Relaxed structures from a DFT study of Al(N(CH3)2)F2 adsorbed on Al/Rh-terminated RhAl(110)

They can include metastable forms and reference structures, such as a clean host or a free molecule. Learned potentials proposed many of the starting structures, and made any amorphous part.

A slab (Al33C2F2H6NRh32), relaxed in rev-vdW-DF2 with the first 32 atoms held:
76
Lattice="10.3569 0 0 -3.4523 9.7646 0 0 0 25" pbc="T T F"
Rh 0.863 1.221 6
Al 3.452 1.221 6
Rh 6.042 1.221 6
Al 8.631 1.221 6
Al 0 3.662 6
Rh 2.589 3.662 6
Al 5.178 3.662 6
Rh 7.768 3.662 6
Rh -0.863 6.103 6
Al 1.726 6.103 6
Rh 4.315 6.103 6
Al 6.905 6.103 6
Al -1.726 8.544 6
Rh 0.863 8.544 6
Al 3.452 8.544 6
Rh 6.042 8.544 6
Al 0 0 8.114
Rh 2.589 0 8.114
Al 5.178 0 8.114
Rh 7.768 0 8.114
Rh -0.863 2.441 8.114
Al 1.726 2.441 8.114
Rh 4.315 2.441 8.114
Al 6.905 2.441 8.114
Al -1.726 4.882 8.114
Rh 0.863 4.882 8.114
Al 3.452 4.882 8.114
Rh 6.042 4.882 8.114
Rh -2.589 7.324 8.114
Al 0 7.324 8.114
Rh 2.589 7.324 8.114
Al 5.179 7.324 8.114
Rh 0.857 1.227 10.183
Al 3.449 1.213 10.235
Rh 6.04 1.221 10.18
Al 8.632 1.22 10.24
Al 0.001 3.661 10.241
Rh 2.593 3.663 10.205
Al 5.173 3.667 10.24
Rh 7.776 3.656 10.178
Rh -0.862 6.104 10.179
Al 1.725 6.089 10.238
Rh 4.311 6.107 10.212
Al 6.897 6.109 10.243
Al -1.72 8.548 10.235
Rh 0.868 8.541 10.171
Al 3.467 8.549 10.24
Rh 6.038 8.539 10.206
Rh 7.759 0.01 12.239
Rh 4.313 2.416 12.235
Rh 0.851 4.884 12.239
Rh 6.048 4.879 12.221
Rh -2.566 7.332 12.234
Rh -0.863 9.763 12.239
Rh 9.488 2.445 12.25
Rh 2.574 7.332 12.258
Al 0.009 0.001 12.403
Al 1.72 2.431 12.426
Al 6.897 2.441 12.404
Al -1.724 4.891 12.403
Al 0.028 7.344 12.465
Al 1.714 9.728 12.457
Al 3.452 4.848 12.603
Al 5.202 7.337 12.752
F 3.337 5.039 14.511
Al 3.093 6.843 14.605
N 4.98 7.319 14.77
H 4.51 9.397 14.874
H 5.776 5.357 15.017
H 6.899 6.679 15.441
C 5.132 8.649 15.401
H 6.182 8.99 15.353
C 5.846 6.351 15.486
F 2.263 7.217 16.007
H 5.546 6.266 16.544
H 4.818 8.616 16.458

A slab (Al33C2F2H6NRh32), relaxed in rev-vdW-DF2 with the first 32 atoms held:
76
Lattice="10.3569 0 0 -3.4523 9.7646 0 0 0 25" pbc="T T F"
Rh 0.863 1.221 6
Al 3.452 1.221 6
Rh 6.042 1.221 6
Al 8.631 1.221 6
Al 0 3.662 6
Rh 2.589 3.662 6
Al 5.178 3.662 6
Rh 7.768 3.662 6
Rh -0.863 6.103 6
Al 1.726 6.103 6
Rh 4.315 6.103 6
Al 6.905 6.103 6
Al -1.726 8.544 6
Rh 0.863 8.544 6
Al 3.452 8.544 6
Rh 6.042 8.544 6
Al 0 0 8.114
Rh 2.589 0 8.114
Al 5.178 0 8.114
Rh 7.768 0 8.114
Rh -0.863 2.441 8.114
Al 1.726 2.441 8.114
Rh 4.315 2.441 8.114
Al 6.905 2.441 8.114
Al -1.726 4.882 8.114
Rh 0.863 4.882 8.114
Al 3.452 4.882 8.114
Rh 6.042 4.882 8.114
Rh -2.589 7.324 8.114
Al 0 7.324 8.114
Rh 2.589 7.324 8.114
Al 5.179 7.324 8.114
Rh 0.853 1.228 10.181
Al 3.449 1.22 10.239
Rh 6.065 1.203 10.195
Al 0.005 3.668 10.249
Rh 2.585 3.665 10.185
Al 5.174 3.66 10.226
Rh 7.783 3.654 10.173
Rh -0.858 6.1 10.181
Al 1.722 6.095 10.237
Rh 4.313 6.112 10.201
Al 6.905 6.105 10.241
Al -1.724 8.549 10.231
Rh 0.864 8.535 10.172
Rh 6.007 8.556 10.223
Al 8.632 1.216 10.279
Al 3.462 8.549 10.297
Rh 2.574 0.004 12.239
Rh 4.319 2.446 12.231
Rh 6.056 4.844 12.216
Rh -2.558 7.336 12.225
Rh -0.848 2.459 12.262
Rh 0.874 4.903 12.256
Rh 2.588 7.35 12.305
Al 0.004 0 12.387
Rh 7.751 0.022 12.437
Al 6.906 2.446 12.378
Al 1.744 2.453 12.432
Al -1.715 4.903 12.413
Al 1.671 9.752 12.368
Al 3.45 4.903 12.451
Al 0.029 7.341 12.491
Al 5.245 7.245 12.576
F 5.065 7.192 14.469
Al 3.419 7.975 14.559
N 7.53 0.007 14.698
H 5.534 0.767 14.872
H 6.123 9.281 15.069
H 6.811 1.978 15.153
C 6.539 0.915 15.302
H 9.169 1.249 15.268
C 8.805 0.217 15.418
F 2.667 7.544 15.99
H 6.47 0.727 16.389
H 8.658 0.052 16.502

A slab (Al33C2F2H6NRh32), relaxed in rev-vdW-DF2 with the first 32 atoms held:
76
Lattice="10.3569 0 0 -3.4523 9.7646 0 0 0 25" pbc="T T F"
Rh 0.863 1.221 6
Al 3.452 1.221 6
Rh 6.042 1.221 6
Al 8.631 1.221 6
Al 0 3.662 6
Rh 2.589 3.662 6
Al 5.178 3.662 6
Rh 7.768 3.662 6
Rh -0.863 6.103 6
Al 1.726 6.103 6
Rh 4.315 6.103 6
Al 6.905 6.103 6
Al -1.726 8.544 6
Rh 0.863 8.544 6
Al 3.452 8.544 6
Rh 6.042 8.544 6
Al 0 0 8.114
Rh 2.589 0 8.114
Al 5.178 0 8.114
Rh 7.768 0 8.114
Rh -0.863 2.441 8.114
Al 1.726 2.441 8.114
Rh 4.315 2.441 8.114
Al 6.905 2.441 8.114
Al -1.726 4.882 8.114
Rh 0.863 4.882 8.114
Al 3.452 4.882 8.114
Rh 6.042 4.882 8.114
Rh -2.589 7.324 8.114
Al 0 7.324 8.114
Rh 2.589 7.324 8.114
Al 5.179 7.324 8.114
Rh 0.861 1.227 10.186
Rh 6.036 1.22 10.193
Al 8.636 1.226 10.229
Rh 2.589 3.658 10.191
Al 5.178 3.668 10.246
Rh 7.775 3.663 10.185
Rh -0.869 6.103 10.192
Al 1.706 6.074 10.205
Rh 4.313 6.107 10.178
Al -1.719 8.548 10.247
Rh 0.869 8.543 10.177
Rh 6.046 8.537 10.194
Al 3.459 8.555 10.238
Al 3.463 1.212 10.254
Al 0.001 3.662 10.251
Al 6.894 6.108 10.251
Rh 2.615 0.005 12.248
Rh 7.776 0.01 12.209
Rh 0.867 4.888 12.249
Rh 6.037 4.903 12.248
Rh 2.571 7.3 12.21
Rh -0.863 2.44 12.251
Rh 4.324 2.434 12.254
Rh 7.755 7.33 12.255
Al 1.736 2.446 12.424
Al 6.889 2.454 12.387
Al -1.726 4.89 12.427
Al 3.47 4.905 12.443
Al 0.019 7.351 12.423
Al -3.434 9.759 12.406
Al 5.162 7.318 12.749
Al 1.736 9.744 12.868
Al 2.868 7.637 14.592
F 4.7 7.644 14.61
H 7.481 0.618 14.89
N 2.121 9.431 14.851
H 0.163 8.684 15.254
H 6.127 1.651 15.429
C 6.531 0.622 15.453
H 3.86 0.633 15.679
C 0.884 9.403 15.673
F 2.436 6.721 15.926
H 6.741 0.353 16.502
H 1.113 9.1 16.707

A slab (Al33C2F2H6NRh32), relaxed in rev-vdW-DF2 with the first 32 atoms held:
76
Lattice="10.3569 0 0 -3.4523 9.7646 0 0 0 25" pbc="T T F"
Rh 0.863 1.221 6
Al 3.452 1.221 6
Rh 6.042 1.221 6
Al 8.631 1.221 6
Al 0 3.662 6
Rh 2.589 3.662 6
Al 5.178 3.662 6
Rh 7.768 3.662 6
Rh -0.863 6.103 6
Al 1.726 6.103 6
Rh 4.315 6.103 6
Al 6.905 6.103 6
Al -1.726 8.544 6
Rh 0.863 8.544 6
Al 3.452 8.544 6
Rh 6.042 8.544 6
Al 0 0 8.114
Rh 2.589 0 8.114
Al 5.178 0 8.114
Rh 7.768 0 8.114
Rh -0.863 2.441 8.114
Al 1.726 2.441 8.114
Rh 4.315 2.441 8.114
Al 6.905 2.441 8.114
Al -1.726 4.882 8.114
Rh 0.863 4.882 8.114
Al 3.452 4.882 8.114
Rh 6.042 4.882 8.114
Rh -2.589 7.324 8.114
Al 0 7.324 8.114
Rh 2.589 7.324 8.114
Al 5.179 7.324 8.114
Rh 0.868 1.219 10.178
Al 3.461 1.23 10.239
Rh 6.043 1.215 10.193
Al 8.637 1.223 10.246
Rh 2.582 3.663 10.194
Al 5.182 3.668 10.229
Rh 7.766 3.669 10.185
Rh -0.861 6.097 10.192
Al 1.727 6.111 10.247
Rh 4.322 6.103 10.186
Al -1.747 8.515 10.205
Rh 0.86 8.549 10.177
Rh 6.038 8.543 10.191
Al 0.009 3.653 10.252
Al 6.905 6.104 10.251
Al 3.441 8.552 10.253
Rh -0.842 2.444 12.248
Rh 4.322 2.452 12.209
Rh -2.585 7.329 12.249
Rh 2.586 7.349 12.248
Rh -0.879 9.74 12.211
Rh 7.758 0.005 12.254
Rh 0.873 4.872 12.255
Rh 6.041 4.882 12.251
Al 0.016 0.025 12.442
Al 6.922 2.43 12.387
Al -1.718 4.885 12.427
Al 3.441 4.897 12.406
Al 5.18 7.335 12.424
Al 0.02 7.35 12.423
Al 1.727 2.423 12.749
Al 5.157 0.002 12.867
Al 2.795 0.365 14.593
F 2.19 2.095 14.61
N 4.735 0.258 14.85
H 4.996 2.374 14.892
H 1.232 7.927 15.251
H 6.423 1.441 15.425
C 5.319 1.479 15.452
H 2.768 8.729 15.671
C 1.672 8.846 15.669
F -1.376 9.417 15.926
H 4.998 1.585 16.502
H 1.314 8.959 16.704

A slab (Al33C2F2H6NRh32), relaxed in rev-vdW-DF2 with the first 32 atoms held:
76
Lattice="10.3569 0 0 -3.4523 9.7646 0 0 0 25" pbc="T T F"
Rh 0.863 1.221 6
Al 3.452 1.221 6
Rh 6.042 1.221 6
Al 8.631 1.221 6
Al 0 3.662 6
Rh 2.589 3.662 6
Al 5.178 3.662 6
Rh 7.768 3.662 6
Rh -0.863 6.103 6
Al 1.726 6.103 6
Rh 4.315 6.103 6
Al 6.905 6.103 6
Al -1.726 8.544 6
Rh 0.863 8.544 6
Al 3.452 8.544 6
Rh 6.042 8.544 6
Al 0 0 8.114
Rh 2.589 0 8.114
Al 5.178 0 8.114
Rh 7.768 0 8.114
Rh -0.863 2.441 8.114
Al 1.726 2.441 8.114
Rh 4.315 2.441 8.114
Al 6.905 2.441 8.114
Al -1.726 4.882 8.114
Rh 0.863 4.882 8.114
Al 3.452 4.882 8.114
Rh 6.042 4.882 8.114
Rh -2.589 7.324 8.114
Al 0 7.324 8.114
Rh 2.589 7.324 8.114
Al 5.179 7.324 8.114
Rh 0.855 1.219 10.185
Al 3.453 1.214 10.246
Rh 6.042 1.224 10.191
Al -0.005 3.656 10.229
Rh 2.595 3.662 10.194
Rh 7.77 3.656 10.186
Rh -0.867 6.109 10.194
Al 1.72 6.091 10.239
Rh 4.309 6.104 10.177
Al 6.898 6.099 10.247
Rh 0.866 8.54 10.178
Rh 6.048 8.544 10.192
Al 3.473 8.573 10.205
Al 8.63 1.22 10.251
Al 5.168 3.67 10.253
Al -1.715 8.539 10.251
Rh 0.856 4.872 12.209
Rh 6.016 4.877 12.248
Rh 2.607 7.347 12.211
Rh -0.858 9.743 12.248
Rh 4.311 9.759 12.249
Rh -0.862 2.442 12.251
Rh 4.307 2.448 12.253
Rh -2.576 7.317 12.255
Al 1.742 2.427 12.387
Al 6.894 2.436 12.424
Al 8.613 4.888 12.406
Al 5.16 7.296 12.422
Al 1.708 9.741 12.443
Al 6.905 9.756 12.427
Al 0.017 7.328 12.749
Al 3.442 4.902 12.865
F 0.479 6.998 14.611
Al 2.312 7.006 14.593
N 3.063 5.214 14.849
H 1.158 4.258 14.892
H 5.022 5.962 15.248
H 2.515 3.229 15.431
C 2.108 4.256 15.453
H 4.779 4.247 15.673
C 4.302 5.242 15.667
F 2.743 7.923 15.926
H 1.898 4.526 16.502
H 4.075 5.545 16.702
